Relaxed structures: Pnma Ni2Si(101) on P63/mmc WS2(0001)

3 cells of Ni2Si(101) on 11 of WS2(0001), with [10-1] along [5-4-10]; the film is strained by +4.0% and −3.1% in the plane and −0.1% along its normal. The learned potential PET-MAD placed the film on the substrate, for up to three pairs of terminations. DFT then relaxed up to 6 Å on each side of the interface, with the rest of the substrate held and the rest of the film rigid, and the same atoms of each slab alone.

The interface (72 Ni, 88 S, 36 Si and 44 W atoms), relaxed in r2SCAN+rVV10:
240
Lattice="-1.5837 8.2292 0 -11.0859 -2.7431 0 0 0 48" pbc="T T F"
S -9.501 -1.83 6.8
S -11.085 0.913 6.8
S -7.917 0.913 6.8
S -4.75 0.913 6.8
S -1.583 0.913 6.8
S -9.501 3.656 6.8
S -6.334 3.656 6.8
S -3.166 3.656 6.8
S -7.917 6.399 6.8
S -4.75 6.399 6.8
S -1.583 6.399 6.8
W -11.086 -0.916 8.362
W -7.919 -0.916 8.362
W -4.752 -0.916 8.362
W -9.503 1.827 8.362
W -6.335 1.827 8.362
W -3.168 1.827 8.362
W -11.086 4.57 8.362
W -7.919 4.57 8.362
W -4.752 4.57 8.362
W -1.584 4.57 8.362
W -3.168 7.313 8.362
S -9.502 -1.829 9.924
S -11.086 0.914 9.924
S -7.918 0.914 9.924
S -4.751 0.914 9.924
S -1.584 0.914 9.924
S -9.502 3.657 9.924
S -6.335 3.657 9.924
S -3.167 3.657 9.924
S -7.918 6.4 9.924
S -4.751 6.4 9.924
S -1.584 6.4 9.924
S -11.086 -0.914 12.977
S -7.919 -0.914 12.977
S -4.751 -0.914 12.977
S -9.502 1.829 12.977
S -6.335 1.829 12.977
S -3.167 1.829 12.977
S -11.086 4.572 12.977
S -7.919 4.572 12.977
S -4.751 4.572 12.977
S -1.584 4.572 12.977
S -3.167 7.315 12.977
W -9.502 -1.829 14.539
W -11.086 0.914 14.539
W -7.919 0.914 14.539
W -4.751 0.914 14.539
W -1.584 0.914 14.539
W -9.502 3.657 14.539
W -6.335 3.657 14.539
W -3.167 3.657 14.539
W -7.919 6.4 14.539
W -4.751 6.4 14.539
W -1.584 6.4 14.539
S -11.086 -0.914 16.1
S -7.919 -0.914 16.1
S -4.751 -0.914 16.1
S -9.502 1.829 16.1
S -6.335 1.829 16.1
S -3.167 1.829 16.1
S -11.086 4.572 16.1
S -7.919 4.572 16.1
S -4.751 4.572 16.1
S -1.584 4.572 16.1
S -3.167 7.315 16.1
S -9.502 -1.829 19.186
S -11.086 0.914 19.186
S -7.919 0.914 19.186
S -4.751 0.914 19.186
S -1.584 0.914 19.186
S -9.502 3.657 19.186
S -6.335 3.657 19.186
S -3.167 3.657 19.186
S -7.919 6.4 19.186
S -4.751 6.4 19.186
S -1.584 6.4 19.186
W -11.086 -0.914 20.748
W -7.919 -0.914 20.748
W -4.751 -0.914 20.748
W -9.502 1.829 20.748
W -6.335 1.829 20.748
W -3.167 1.829 20.748
W -11.086 4.572 20.748
W -7.919 4.572 20.748
W -4.751 4.572 20.748
W -1.584 4.572 20.748
W -3.167 7.315 20.748
S -9.502 -1.829 22.31
S -11.086 0.914 22.31
S -7.919 0.914 22.31
S -4.751 0.914 22.31
S -1.584 0.914 22.31
S -9.502 3.657 22.31
S -6.335 3.657 22.31
S -3.167 3.657 22.31
S -7.919 6.4 22.31
S -4.751 6.4 22.31
S -1.584 6.4 22.31
S -7.958 -0.912 25.349
S -11.101 -0.882 25.391
S -4.761 -0.894 25.359
S -6.362 1.837 25.368
S -3.181 1.846 25.389
S -9.538 1.856 25.36
S -11.103 4.586 25.354
S -7.929 4.59 25.352
S -4.776 4.585 25.355
S -1.605 4.574 25.355
S -3.191 7.354 25.367
W -9.525 -1.83 26.94
W -7.969 0.928 26.908
W -4.779 0.935 26.941
W -11.111 0.963 26.943
W -9.509 3.681 26.919
W -6.358 3.675 26.924
W -3.199 3.692 26.931
W -7.941 6.412 26.911
W -4.769 6.394 26.921
W -1.599 6.395 26.901
W -1.589 0.958 26.958
S -3.153 7.326 28.445
S -11.059 -0.853 28.532
S -7.942 -0.903 28.459
S -4.769 -0.912 28.451
S -6.408 1.826 28.499
S -9.498 1.89 28.548
S -3.203 1.886 28.51
S -11.108 4.519 28.496
S -4.786 4.547 28.547
S -7.915 4.606 28.517
S -1.632 4.594 28.543
Ni -10.667 0.412 30.514
Ni -6.841 1.529 30.597
Ni -3.255 2.276 30.609
Ni -7.69 4.91 30.733
Ni -9.161 2.442 30.786
Ni -5.373 3.61 30.847
Ni -11.277 4.058 30.768
Ni -1.754 4.429 30.773
Si -6.075 6.61 30.923
Si -2.373 7.486 30.905
Si -9.761 5.806 30.989
Ni -3.963 5.828 31.049
Ni -10.331 -1.883 31.418
Ni -6.553 -0.915 31.461
Ni -2.875 -0.063 31.454
Si -8.62 0.254 31.547
Si -4.922 1.108 31.586
Si -1.278 2.11 31.622
Si -11.002 2.179 32.144
Si -7.295 3.148 32.163
Si -3.566 3.953 32.217
Ni -9.452 4.245 32.599
Ni -2.001 6.088 32.646
Ni -5.842 5.167 32.691
Ni -10.504 -0.006 32.972
Ni -6.807 0.927 32.988
Ni -3.136 1.783 33.022
Ni -8.415 -1.466 33.122
Ni -4.712 -0.583 33.141
Ni -1.011 0.339 33.1
Si -11.547 4.996 33.276
Si -7.904 5.905 33.304
Si -4.168 6.796 33.288
Ni -9.015 1.986 33.401
Ni -5.318 2.907 33.437
Ni -1.613 3.811 33.444
Ni -11.185 3.031 34.342
Ni -7.512 3.941 34.352
Ni -3.805 4.856 34.363
Si -8.707 0.118 34.715
Si -5.002 1.016 34.72
Si -1.309 1.911 34.715
Ni -10.271 -1.672 34.921
Ni -6.583 -0.744 34.932
Ni -2.878 0.146 34.925
Ni -9.691 5.084 34.975
Ni -5.991 5.999 35.005
Ni -2.296 6.912 34.979
Ni -10.823 0.758 35.309
Ni -7.118 1.679 35.312
Ni -3.419 2.591 35.317
Si -9.239 2.882 35.544
Si -5.552 3.801 35.553
Si -1.844 4.728 35.562
Si -11.568 4.808 36.361
Si -7.873 5.723 36.361
Si -4.178 6.637 36.361
Ni -8.398 -1.29 36.647
Ni -4.702 -0.376 36.647
Ni -1.007 0.538 36.647
Ni -8.953 1.178 37.026
Ni -5.258 2.092 37.026
Ni -11.122 2.543 36.953
Ni -1.562 3.006 37.026
Ni -7.426 3.457 36.953
Ni -3.731 4.372 36.953
Si -10.517 -0.542 37.218
Si -6.822 0.372 37.218
Si -3.126 1.287 37.218
Ni -9.595 4.607 37.51
Ni -5.899 5.522 37.51
Ni -2.204 6.436 37.51
Ni -10.114 -2.404 38.401
Ni -6.419 -1.49 38.401
Ni -2.723 -0.576 38.401
Si -9.213 2.702 38.753
Si -5.518 3.616 38.753
Si -1.823 4.531 38.753
Ni -8.594 -0.343 38.941
Ni -4.898 0.572 38.941
Ni -10.785 0.973 38.914
Ni -1.203 1.486 38.941
Ni -7.089 1.887 38.914
Ni -3.394 2.801 38.914
Ni -11.343 3.506 39.164
Ni -7.647 4.42 39.164
Ni -3.952 5.335 39.164
Si -9.723 5.643 39.602
Si -6.027 6.557 39.602
Si -2.332 7.471 39.602
Si -10.485 -0.619 40.579
Si -6.79 0.296 40.579
Si -3.095 1.21 40.579
Ni -8.916 1.371 40.691
Ni -5.22 2.286 40.691
Ni -1.525 3.2 40.691
Ni -9.452 3.798 40.889
Ni -5.756 4.712 40.889
Ni -11.56 5.198 40.909
Ni -2.061 5.626 40.889
Ni -7.865 6.113 40.909
Ni -4.169 7.027 40.909
Si -11.034 2.163 41.075
Si -7.339 3.078 41.075
Si -3.643 3.992 41.075
Ni -8.439 -1.092 41.286
Ni -4.744 -0.177 41.286
Ni -1.049 0.737 41.286

The strained slab of Pnma Ni2Si(101) alone (72 Ni and 36 Si atoms), relaxed in r2SCAN+rVV10:
108
Lattice="-1.5837 8.2292 0 -11.0859 -2.7431 0 0 0 24" pbc="T T F"
Ni -10.746 0.552 6.645
Ni -7.05 1.466 6.645
Ni -3.355 2.381 6.645
Si -9.758 5.546 6.836
Si -6.062 6.459 6.836
Si -2.367 7.373 6.836
Ni -9.218 2.489 7.046
Ni -5.523 3.405 7.045
Ni -11.34 3.901 7.043
Ni -1.828 4.319 7.045
Ni -7.645 4.815 7.044
Ni -3.949 5.729 7.044
Ni -10.29 -1.93 7.278
Ni -6.593 -1.015 7.278
Ni -2.899 -0.101 7.278
Si -8.705 0.104 7.347
Si -5.01 1.02 7.348
Si -1.315 1.935 7.35
Si -11.056 2.045 8.336
Si -7.36 2.959 8.336
Si -3.665 3.873 8.336
Ni -9.452 4.219 8.741
Ni -5.757 5.133 8.741
Ni -2.061 6.048 8.741
Ni -8.427 -1.504 9.009
Ni -4.732 -0.589 9.009
Ni -10.612 -0.174 8.996
Ni -1.036 0.325 9.009
Ni -6.917 0.74 8.996
Ni -3.222 1.654 8.996
Si -11.579 4.99 9.224
Si -7.884 5.904 9.224
Si -4.188 6.819 9.224
Ni -9.088 1.907 9.582
Ni -5.393 2.821 9.581
Ni -1.697 3.735 9.581
Ni -11.21 3.074 10.436
Ni -7.515 3.989 10.436
Ni -3.82 4.903 10.436
Si -8.701 -0.004 10.71
Si -5.006 0.91 10.71
Si -1.311 1.825 10.71
Ni -10.27 -1.725 10.926
Ni -6.575 -0.811 10.926
Ni -2.879 0.103 10.926
Ni -9.685 5.136 11.005
Ni -5.989 6.051 11.005
Ni -2.294 6.965 11.005
Ni -10.816 0.733 11.312
Ni -7.12 1.647 11.312
Ni -3.425 2.561 11.312
Si -9.244 2.924 11.613
Si -5.549 3.838 11.612
Si -1.853 4.753 11.612
Si -11.561 4.799 12.389
Si -7.865 5.713 12.389
Si -4.17 6.628 12.389
Ni -8.39 -1.3 12.675
Ni -4.694 -0.386 12.675
Ni -0.999 0.529 12.675
Ni -11.114 2.534 12.981
Ni -7.419 3.448 12.981
Ni -3.723 4.363 12.981
Ni -8.945 1.168 13.054
Ni -5.25 2.083 13.054
Ni -1.555 2.997 13.054
Si -10.509 -0.551 13.246
Si -6.814 0.363 13.246
Si -3.119 1.277 13.246
Ni -9.587 4.598 13.537
Ni -5.892 5.512 13.537
Ni -2.196 6.427 13.537
Ni -10.106 -2.414 14.428
Ni -6.411 -1.499 14.428
Ni -2.716 -0.585 14.428
Si -9.206 2.693 14.78
Si -5.51 3.607 14.78
Si -1.815 4.521 14.78
Ni -10.777 0.963 14.942
Ni -7.082 1.878 14.942
Ni -3.386 2.792 14.942
Ni -8.586 -0.352 14.969
Ni -4.891 0.563 14.969
Ni -1.195 1.477 14.969
Ni -11.335 3.497 15.192
Ni -7.639 4.411 15.192
Ni -3.944 5.325 15.192
Si -9.715 5.633 15.63
Si -6.02 6.548 15.63
Si -2.324 7.462 15.63
Si -10.477 -0.628 16.607
Si -6.782 0.286 16.607
Si -3.087 1.201 16.607
Ni -8.908 1.362 16.718
Ni -5.213 2.276 16.718
Ni -1.517 3.191 16.718
Ni -9.444 3.788 16.917
Ni -5.749 4.703 16.917
Ni -11.552 5.189 16.936
Ni -2.053 5.617 16.917
Ni -7.857 6.104 16.936
Ni -4.162 7.018 16.936
Si -11.026 2.154 17.102
Si -7.331 3.068 17.102
Si -3.636 3.983 17.102
Ni -8.432 -1.101 17.314
Ni -4.736 -0.186 17.314
Ni -1.041 0.728 17.314

The interface (72 Ni, 88 S, 36 Si and 44 W atoms), relaxed in r2SCAN+rVV10:
240
Lattice="-1.5837 8.2292 0 -11.0859 -2.7431 0 0 0 48" pbc="T T F"
S -9.501 -1.83 6.71
S -11.085 0.913 6.71
S -7.917 0.913 6.71
S -4.75 0.913 6.71
S -1.583 0.913 6.71
S -9.501 3.656 6.71
S -6.334 3.656 6.71
S -3.166 3.656 6.71
S -7.917 6.399 6.71
S -4.75 6.399 6.71
S -1.583 6.399 6.71
W -11.086 -0.916 8.271
W -7.919 -0.916 8.271
W -4.752 -0.916 8.271
W -9.503 1.827 8.271
W -6.335 1.827 8.271
W -3.168 1.827 8.271
W -11.086 4.57 8.271
W -7.919 4.57 8.271
W -4.752 4.57 8.271
W -1.584 4.57 8.271
W -3.168 7.313 8.271
S -9.502 -1.829 9.833
S -11.086 0.914 9.833
S -7.918 0.914 9.833
S -4.751 0.914 9.833
S -1.584 0.914 9.833
S -9.502 3.657 9.833
S -6.335 3.657 9.833
S -3.167 3.657 9.833
S -7.918 6.4 9.833
S -4.751 6.4 9.833
S -1.584 6.4 9.833
S -11.086 -0.914 12.886
S -7.919 -0.914 12.886
S -4.751 -0.914 12.886
S -9.502 1.829 12.886
S -6.335 1.829 12.886
S -3.167 1.829 12.886
S -11.086 4.572 12.886
S -7.919 4.572 12.886
S -4.751 4.572 12.886
S -1.584 4.572 12.886
S -3.167 7.315 12.886
W -9.502 -1.829 14.448
W -11.086 0.914 14.448
W -7.919 0.914 14.448
W -4.751 0.914 14.448
W -1.584 0.914 14.448
W -9.502 3.657 14.448
W -6.335 3.657 14.448
W -3.167 3.657 14.448
W -7.919 6.4 14.448
W -4.751 6.4 14.448
W -1.584 6.4 14.448
S -11.086 -0.914 16.01
S -7.919 -0.914 16.01
S -4.751 -0.914 16.01
S -9.502 1.829 16.01
S -6.335 1.829 16.01
S -3.167 1.829 16.01
S -11.086 4.572 16.01
S -7.919 4.572 16.01
S -4.751 4.572 16.01
S -1.584 4.572 16.01
S -3.167 7.315 16.01
S -9.502 -1.829 19.096
S -11.086 0.914 19.096
S -7.919 0.914 19.096
S -4.751 0.914 19.096
S -1.584 0.914 19.096
S -9.502 3.657 19.096
S -6.335 3.657 19.096
S -3.167 3.657 19.096
S -7.919 6.4 19.096
S -4.751 6.4 19.096
S -1.584 6.4 19.096
W -11.086 -0.914 20.658
W -7.919 -0.914 20.658
W -4.751 -0.914 20.658
W -9.502 1.829 20.658
W -6.335 1.829 20.658
W -3.167 1.829 20.658
W -11.086 4.572 20.658
W -7.919 4.572 20.658
W -4.751 4.572 20.658
W -1.584 4.572 20.658
W -3.167 7.315 20.658
S -9.502 -1.829 22.219
S -11.086 0.914 22.219
S -7.919 0.914 22.219
S -4.751 0.914 22.219
S -1.584 0.914 22.219
S -9.502 3.657 22.219
S -6.335 3.657 22.219
S -3.167 3.657 22.219
S -7.919 6.4 22.219
S -4.751 6.4 22.219
S -1.584 6.4 22.219
S -11.115 -0.883 25.229
S -7.924 -0.886 25.192
S -9.518 1.88 25.215
S -11.133 4.574 25.246
S -4.754 -0.883 25.274
S -6.301 1.874 25.309
S -3.171 1.868 25.331
S -7.913 4.549 25.292
S -4.8 4.579 25.346
S -1.658 4.623 25.304
S -3.192 7.344 25.301
W -9.508 -1.806 26.761
W -7.933 0.941 26.772
W -11.087 0.952 26.774
W -9.55 3.694 26.823
W -7.954 6.411 26.785
W -4.754 0.916 26.879
W -1.561 0.944 26.857
W -6.366 3.664 26.936
W -3.215 3.691 26.906
W -4.785 6.43 26.86
W -1.607 6.469 26.875
S -7.952 -0.886 28.292
S -9.506 1.856 28.328
S -4.838 -0.958 28.406
S -10.984 -0.834 28.373
S -3.116 1.839 28.443
S -8.015 4.613 28.442
S -1.567 4.591 28.383
S -6.368 1.741 28.465
S -11.102 4.67 28.461
S -4.811 4.668 28.524
S -3.221 7.354 28.47
Ni -10.378 -0.392 30.475
Ni -2.62 1.801 30.547
Ni -7.012 6.846 30.499
Ni -6.378 1.115 30.649
Si -1.14 3.773 30.587
Ni -8.429 4.704 30.597
Si -4.746 2.879 30.749
Ni -11.028 5.39 30.716
Ni -3.661 7.441 30.678
Ni -5.063 5.084 30.762
Si -8.43 2.412 30.927
Si -7.747 -1.202 30.983
Ni -1.484 5.97 31.027
Si -4.131 0.219 31.145
Si -0.518 0.682 31.227
Ni -10.465 1.885 31.634
Ni -3.007 3.869 31.746
Ni -6.62 3.265 31.858
Ni -8.385 0.589 32.278
Si -7.046 5.354 32.299
Si -3.408 5.922 32.378
Ni -0.906 2.592 32.511
Si -10.832 3.946 32.456
Ni -4.639 1.79 32.65
Ni -5.433 6.803 32.64
Ni -9.854 -1.367 32.798
Ni -6.144 -0.368 32.765
Ni -9.261 5.552 32.816
Ni -2.408 0.646 32.852
Ni -1.839 7.471 32.924
Ni -8.8 3.066 33.225
Ni -4.938 4.327 33.292
Ni -1.329 4.996 33.316
Si -10.252 0.884 33.623
Si -6.703 1.769 33.553
Si -2.873 2.8 33.716
Si -7.938 -0.929 34.244
Si -4.264 0.027 34.31
Si -0.541 0.965 34.326
Ni -7.348 6.087 34.486
Ni -3.75 6.965 34.515
Ni -11.077 5.149 34.565
Ni -8.423 1.285 34.936
Ni -6.894 3.6 34.923
Ni -4.757 2.275 34.982
Ni -10.561 2.701 35.003
Ni -0.988 3.171 34.976
Ni -3.162 4.559 35.058
Si -8.968 4.475 35.16
Si -1.602 6.305 35.209
Si -5.306 5.368 35.268
Ni -6.238 0.175 35.446
Ni -9.891 -0.743 35.453
Ni -2.532 1.094 35.456
Ni -7.764 -1.844 36.403
Ni -4.068 -0.93 36.403
Ni -0.373 -0.015 36.403
Si -10.286 1.198 36.693
Si -6.591 2.112 36.693
Si -2.896 3.027 36.693
Ni -8.715 2.922 36.894
Ni -5.02 3.836 36.894
Ni -10.857 4.32 36.903
Ni -1.325 4.751 36.894
Ni -7.162 5.234 36.903
Ni -3.466 6.148 36.903
Ni -8.174 0.483 37.248
Ni -4.479 1.398 37.248
Ni -0.784 2.312 37.248
Si -9.733 -1.695 37.547
Si -6.037 -0.781 37.547
Si -2.342 0.133 37.547
Si -8.989 4.728 38.272
Si -5.294 5.642 38.272
Si -1.598 6.556 38.272
Ni -10.607 2.536 38.598
Ni -6.911 3.45 38.598
Ni -3.216 4.365 38.598
Ni -7.865 -1.281 38.907
Ni -4.169 -0.367 38.907
Ni -0.474 0.548 38.907
Ni -10.051 -0.001 39.005
Ni -6.356 0.913 39.005
Ni -2.66 1.828 39.005
Si -8.479 1.709 39.292
Si -4.784 2.624 39.292
Si -1.088 3.538 39.292
Ni -10.96 4.939 39.39
Ni -7.265 5.853 39.39
Ni -3.569 6.768 39.39
Ni -8.88 3.648 40.319
Ni -5.185 4.562 40.319
Ni -1.489 5.477 40.319
Si -9.765 -1.48 40.849
Si -6.069 -0.566 40.849
Si -2.374 0.348 40.849
Ni -10.378 1.573 40.842
Ni -6.683 2.487 40.842
Ni -2.988 3.402 40.842
Ni -8.191 0.161 40.869
Ni -4.496 1.075 40.869
Ni -0.801 1.989 40.869
Ni -9.192 5.897 41.108
Ni -5.496 6.812 41.108
Ni -1.801 7.726 41.108
Si -10.853 3.787 41.377
Si -7.158 4.702 41.377
Si -3.463 5.616 41.377

The strained slab of Pnma Ni2Si(101) alone (72 Ni and 36 Si atoms), relaxed in r2SCAN+rVV10:
108
Lattice="-1.5837 8.2292 0 -11.0859 -2.7431 0 0 0 24" pbc="T T F"
Si -8.507 1.932 6.539
Si -4.812 2.849 6.54
Si -1.116 3.761 6.539
Ni -10.142 -0.129 6.751
Ni -6.446 0.785 6.752
Ni -2.752 1.699 6.751
Si -7.989 -0.957 6.915
Si -4.294 -0.044 6.917
Si -0.599 0.872 6.915
Ni -11.151 5.649 6.989
Ni -7.455 6.562 6.989
Ni -3.76 7.477 6.989
Ni -8.959 4.118 7.052
Ni -5.264 5.034 7.052
Ni -1.569 5.947 7.052
Ni -10.474 2.062 7.619
Ni -6.779 2.977 7.618
Ni -3.083 3.892 7.618
Ni -8.361 0.806 8.517
Ni -4.666 1.72 8.517
Ni -0.97 2.634 8.517
Si -10.869 4.064 8.497
Si -7.173 4.977 8.498
Si -3.477 5.892 8.498
Ni -9.291 5.828 8.774
Ni -5.595 6.741 8.775
Ni -1.9 7.657 8.773
Ni -9.884 -1.157 9.002
Ni -6.188 -0.242 9.002
Ni -2.493 0.672 9.002
Ni -8.758 3.254 9.354
Ni -5.062 4.167 9.354
Ni -1.367 5.083 9.355
Si -10.343 1.038 9.634
Si -6.648 1.953 9.634
Si -2.953 2.867 9.634
Si -7.991 -0.852 10.381
Si -4.296 0.062 10.381
Si -0.6 0.976 10.381
Ni -11.13 5.173 10.56
Ni -7.435 6.088 10.56
Ni -3.738 7.002 10.56
Ni -8.451 1.366 11.004
Ni -4.756 2.281 11.004
Ni -1.061 3.195 11.004
Ni -10.611 2.747 11.076
Ni -6.916 3.662 11.075
Ni -3.22 4.576 11.075
Si -9.034 4.503 11.278
Si -5.339 5.418 11.277
Si -1.644 6.332 11.278
Ni -9.963 -0.7 11.544
Ni -6.267 0.214 11.544
Ni -2.572 1.129 11.544
Ni -7.817 -1.812 12.465
Ni -4.122 -0.898 12.465
Ni -0.427 0.016 12.465
Si -10.34 1.23 12.755
Si -6.645 2.144 12.755
Si -2.949 3.059 12.755
Ni -8.769 2.954 12.955
Ni -5.074 3.868 12.955
Ni -10.911 4.352 12.965
Ni -1.378 4.783 12.955
Ni -7.215 5.266 12.965
Ni -3.52 6.18 12.965
Ni -8.228 0.515 13.31
Ni -4.533 1.43 13.31
Ni -0.837 2.344 13.31
Si -9.786 -1.663 13.608
Si -6.091 -0.749 13.608
Si -2.396 0.165 13.608
Si -9.042 4.76 14.334
Si -5.347 5.674 14.334
Si -1.652 6.588 14.334
Ni -10.66 2.568 14.66
Ni -6.965 3.482 14.66
Ni -3.27 4.397 14.66
Ni -7.918 -1.249 14.968
Ni -4.223 -0.335 14.968
Ni -0.528 0.58 14.968
Ni -10.104 0.031 15.067
Ni -6.409 0.945 15.067
Ni -2.714 1.86 15.067
Si -8.533 1.741 15.354
Si -4.837 2.655 15.354
Si -1.142 3.57 15.354
Ni -11.014 4.971 15.452
Ni -7.318 5.885 15.452
Ni -3.623 6.8 15.452
Ni -8.934 3.68 16.381
Ni -5.238 4.594 16.381
Ni -1.543 5.509 16.381
Si -9.818 -1.448 16.911
Si -6.123 -0.534 16.911
Ni -8.245 0.193 16.931
Si -2.428 0.38 16.911
Ni -4.55 1.107 16.931
Ni -10.432 1.605 16.904
Ni -0.854 2.021 16.931
Ni -6.737 2.519 16.904
Ni -3.041 3.434 16.904
Ni -9.245 5.929 17.17
Ni -5.55 6.844 17.17
Ni -1.854 7.758 17.17
Si -10.907 3.819 17.439
Si -7.212 4.733 17.439
Si -3.516 5.648 17.439

The interface (72 Ni, 88 S, 36 Si and 44 W atoms), relaxed in r2SCAN+rVV10:
240
Lattice="-1.5837 8.2292 0 -11.0859 -2.7431 0 0 0 48" pbc="T T F"
S -9.501 -1.83 6.502
S -11.085 0.913 6.502
S -7.917 0.913 6.502
S -4.75 0.913 6.502
S -1.583 0.913 6.502
S -9.501 3.656 6.502
S -6.334 3.656 6.502
S -3.166 3.656 6.502
S -7.917 6.399 6.502
S -4.75 6.399 6.502
S -1.583 6.399 6.502
W -11.086 -0.916 8.063
W -7.919 -0.916 8.063
W -4.752 -0.916 8.063
W -9.503 1.827 8.063
W -6.335 1.827 8.063
W -3.168 1.827 8.063
W -11.086 4.57 8.063
W -7.919 4.57 8.063
W -4.752 4.57 8.063
W -1.584 4.57 8.063
W -3.168 7.313 8.063
S -9.502 -1.829 9.625
S -11.086 0.914 9.625
S -7.918 0.914 9.625
S -4.751 0.914 9.625
S -1.584 0.914 9.625
S -9.502 3.657 9.625
S -6.335 3.657 9.625
S -3.167 3.657 9.625
S -7.918 6.4 9.625
S -4.751 6.4 9.625
S -1.584 6.4 9.625
S -11.086 -0.914 12.678
S -7.919 -0.914 12.678
S -4.751 -0.914 12.678
S -9.502 1.829 12.678
S -6.335 1.829 12.678
S -3.167 1.829 12.678
S -11.086 4.572 12.678
S -7.919 4.572 12.678
S -4.751 4.572 12.678
S -1.584 4.572 12.678
S -3.167 7.315 12.678
W -9.502 -1.829 14.24
W -11.086 0.914 14.24
W -7.919 0.914 14.24
W -4.751 0.914 14.24
W -1.584 0.914 14.24
W -9.502 3.657 14.24
W -6.335 3.657 14.24
W -3.167 3.657 14.24
W -7.919 6.4 14.24
W -4.751 6.4 14.24
W -1.584 6.4 14.24
S -11.086 -0.914 15.802
S -7.919 -0.914 15.802
S -4.751 -0.914 15.802
S -9.502 1.829 15.802
S -6.335 1.829 15.802
S -3.167 1.829 15.802
S -11.086 4.572 15.802
S -7.919 4.572 15.802
S -4.751 4.572 15.802
S -1.584 4.572 15.802
S -3.167 7.315 15.802
S -9.502 -1.829 18.888
S -11.086 0.914 18.888
S -7.919 0.914 18.888
S -4.751 0.914 18.888
S -1.584 0.914 18.888
S -9.502 3.657 18.888
S -6.335 3.657 18.888
S -3.167 3.657 18.888
S -7.919 6.4 18.888
S -4.751 6.4 18.888
S -1.584 6.4 18.888
W -11.086 -0.914 20.45
W -7.919 -0.914 20.45
W -4.751 -0.914 20.45
W -9.502 1.829 20.45
W -6.335 1.829 20.45
W -3.167 1.829 20.45
W -11.086 4.572 20.45
W -7.919 4.572 20.45
W -4.751 4.572 20.45
W -1.584 4.572 20.45
W -3.167 7.315 20.45
S -9.502 -1.829 22.011
S -11.086 0.914 22.011
S -7.919 0.914 22.011
S -4.751 0.914 22.011
S -1.584 0.914 22.011
S -9.502 3.657 22.011
S -6.335 3.657 22.011
S -3.167 3.657 22.011
S -7.919 6.4 22.011
S -4.751 6.4 22.011
S -1.584 6.4 22.011
S -4.78 -0.858 25.01
S -4.74 4.585 25.024
S -3.135 7.357 25.015
S -11.03 -0.893 25.123
S -7.941 -0.853 25.11
S -9.504 1.813 25.139
S -6.36 1.878 25.096
S -3.159 1.85 25.055
S -1.536 4.52 25.082
S -11.066 4.606 25.073
S -7.927 4.59 25.053
W -4.758 6.427 26.538
W -4.755 0.964 26.619
W -1.559 0.952 26.626
W -9.496 3.67 26.634
W -6.319 3.73 26.625
W -3.171 3.676 26.623
W -7.925 6.429 26.6
W -1.569 6.369 26.573
W -9.478 -1.82 26.699
W -11.075 0.895 26.73
W -7.898 0.966 26.708
S -4.737 -0.898 28.09
S -3.159 7.311 28.054
S -3.169 1.847 28.189
S -11.109 4.492 28.187
S -7.928 4.614 28.198
S -4.728 4.68 28.214
S -11.066 -0.988 28.316
S -7.828 -0.866 28.258
S -9.492 1.89 28.298
S -6.274 1.965 28.264
S -1.635 4.547 28.255
Ni -11.763 3.918 30.433
Ni -2.105 4.289 30.414
Ni -8.115 4.773 30.396
Ni -4.515 5.518 30.382
Si -2.876 7.247 30.372
Ni -7.259 -0.931 30.497
Ni -9.543 2.207 30.465
Ni -5.883 2.843 30.48
Ni -10.955 -1.798 30.553
Si -10.297 5.596 30.597
Si -6.616 6.51 30.552
Ni -3.346 -0.243 30.945
Si -5.474 0.754 31.107
Si -1.858 2.089 31.13
Si -9.258 0.086 31.157
Si -4.062 3.772 31.725
Si -11.444 2.038 31.783
Si -7.772 2.933 31.793
Ni -9.888 4.066 32.172
Ni -6.235 4.928 32.173
Ni -2.528 5.937 32.168
Ni -7.34 0.655 32.413
Ni -3.668 1.599 32.435
Ni -11.045 -0.253 32.485
Ni -1.447 0.207 32.489
Ni -8.824 -1.635 32.642
Ni -5.158 -0.807 32.728
Si -12.01 4.87 32.653
Si -8.321 5.737 32.702
Si -4.628 6.619 32.772
Ni -9.507 1.774 32.98
Ni -5.813 2.663 32.986
Ni -2.099 3.653 32.967
Ni -11.672 2.938 33.908
Ni -7.975 3.823 33.917
Ni -4.271 4.695 33.882
Si -5.466 0.821 34.246
Si -1.77 1.721 34.176
Si -9.169 -0.09 34.253
Ni -10.738 -1.878 34.398
Ni -7.034 -0.944 34.428
Ni -3.318 -0.016 34.412
Ni -10.149 4.95 34.492
Ni -6.436 5.82 34.527
Ni -2.768 6.795 34.463
Ni -11.291 0.596 34.79
Ni -7.582 1.507 34.786
Ni -3.863 2.419 34.799
Si -9.707 2.748 35.077
Si -6.003 3.628 35.063
Si -2.319 4.59 35.083
Si -12.026 4.618 35.85
Si -8.331 5.532 35.85
Si -4.636 6.447 35.85
Ni -8.863 -1.448 36.139
Ni -5.168 -0.533 36.139
Ni -1.473 0.381 36.139
Ni -9.417 1.015 36.532
Ni -5.722 1.93 36.532
Ni -11.585 2.376 36.461
Ni -2.027 2.844 36.532
Ni -7.89 3.291 36.461
Ni -4.194 4.205 36.461
Si -10.982 -0.719 36.715
Si -7.287 0.195 36.715
Si -3.591 1.11 36.715
Ni -10.06 4.455 37.046
Ni -6.365 5.369 37.046
Ni -2.669 6.283 37.046
Ni -10.603 -2.624 37.907
Ni -6.907 -1.71 37.907
Ni -3.212 -0.795 37.907
Si -9.683 2.527 38.257
Si -5.988 3.442 38.257
Si -2.293 4.356 38.257
Ni -9.09 -0.547 38.404
Ni -5.394 0.367 38.404
Ni -11.255 0.791 38.441
Ni -1.699 1.281 38.404
Ni -7.559 1.705 38.441
Ni -3.864 2.62 38.441
Ni -11.804 3.305 38.708
Ni -8.108 4.219 38.708
Ni -4.413 5.134 38.708
Si -10.227 5.481 39.179
Si -6.531 6.396 39.179
Si -2.836 7.31 39.179
Si -10.918 -1.112 39.758
Si -7.222 -0.198 39.758
Si -3.527 0.716 39.758
Ni -9.372 1.189 40.197
Ni -5.676 2.103 40.197
Ni -1.981 3.018 40.197
Ni -9.908 3.632 40.407
Ni -6.212 4.546 40.407
Ni -2.517 5.46 40.407
Ni -12.06 4.956 40.497
Ni -8.364 5.87 40.497
Ni -4.669 6.785 40.497
Si -11.489 2.022 40.656
Si -7.793 2.936 40.656
Si -4.098 3.851 40.656
Ni -8.949 -1.168 40.9
Ni -5.254 -0.253 40.9
Ni -1.558 0.661 40.9
Ni -11.072 0.015 41.583
Ni -7.377 0.929 41.583
Ni -3.681 1.844 41.583
